Relaxed crystal structures

ScOsP (Pnma), relaxed in r2SCAN:
{"group": "Pnma", "cell": {"a": 6.345, "b": 3.944, "c": 7.252}, "sites": [["Sc", "4c", 0.0179, 0.25, 0.1796], ["Os", "4c", 0.1555, 0.25, 0.56], ["P", "4c", 0.2862, 0.25, 0.8742]]}

YIrP (Pnma), relaxed in r2SCAN:
{"group": "Pnma", "cell": {"a": 6.724, "b": 4.046, "c": 7.517}, "sites": [["Y", "4c", 0.0197, 0.25, 0.181], ["Ir", "4c", 0.1524, 0.25, 0.5608], ["P", "4c", 0.2804, 0.25, 0.8845]]}

ReTcP (Pnma), relaxed in r2SCAN:
{"group": "Pnma", "cell": {"a": 5.518, "b": 2.931, "c": 10.01}, "sites": [["Re", "4c", 0.8269, 0.25, 0.0635], ["Tc", "4c", 0.8549, 0.25, 0.7864], ["P", "4c", 0.4012, 0.25, 0.104]]}

TaReP (Pnma), relaxed in PBEsol:
{"group": "Pnma", "cell": {"a": 6.155, "b": 3.864, "c": 7.243}, "sites": [["Ta", "4c", 0.0218, 0.25, 0.1741], ["Re", "4c", 0.1565, 0.25, 0.5574], ["P", "4c", 0.2738, 0.25, 0.8711]]}
